Relaxed crystal structures

Ca10(PO4)6Se (P-3), relaxed in r2SCAN:
{"group": "P-3", "cell": {"a": 9.497, "c": 6.827}, "sites": [["Ca", "2d", "1/3", "2/3", 0.0124], ["Ca", "2d", "1/3", "2/3", 0.5204], ["Ca", "6g", 0.0128, 0.2626, 0.7496], ["P", "6g", 0.029, 0.4002, 0.2511], ["O", "6g", 0.0704, 0.3069, 0.4043], ["O", "6g", 0.0993, 0.3902, 0.0525], ["O", "6g", 0.1159, 0.5838, 0.302], ["O", "6g", 0.1569, 0.6734, 0.7551], ["Se", "1a", 0, 0, 0]]}

Ra10(PO4)6S (P-3), relaxed in r2SCAN:
{"group": "P-3", "cell": {"a": 10.495, "c": 7.894}, "sites": [["Ra", "2d", "1/3", "2/3", 0.0171], ["Ra", "2d", "1/3", "2/3", 0.5177], ["Ra", "6g", 0.0175, 0.2613, 0.7606], ["P", "6g", 0.0315, 0.4009, 0.2514], ["O", "6g", 0.0635, 0.3229, 0.3979], ["O", "6g", 0.0928, 0.3741, 0.0853], ["O", "6g", 0.1125, 0.5695, 0.2818], ["O", "6g", 0.1361, 0.6588, 0.7626], ["S", "1a", 0, 0, 0]]}

Sr10(PO4)6S (P-3), relaxed in r2SCAN:
{"group": "P-3", "cell": {"a": 9.825, "c": 7.216}, "sites": [["Sr", "2d", "1/3", "2/3", 0.0192], ["Sr", "2d", "1/3", "2/3", 0.5212], ["Sr", "6g", 0.0133, 0.2584, 0.7583], ["P", "6g", 0.0299, 0.3993, 0.2527], ["O", "6g", 0.0661, 0.312, 0.4056], ["O", "6g", 0.0999, 0.3813, 0.0694], ["O", "6g", 0.1135, 0.5778, 0.2936], ["O", "6g", 0.1495, 0.6697, 0.7613], ["S", "1a", 0, 0, 0]]}
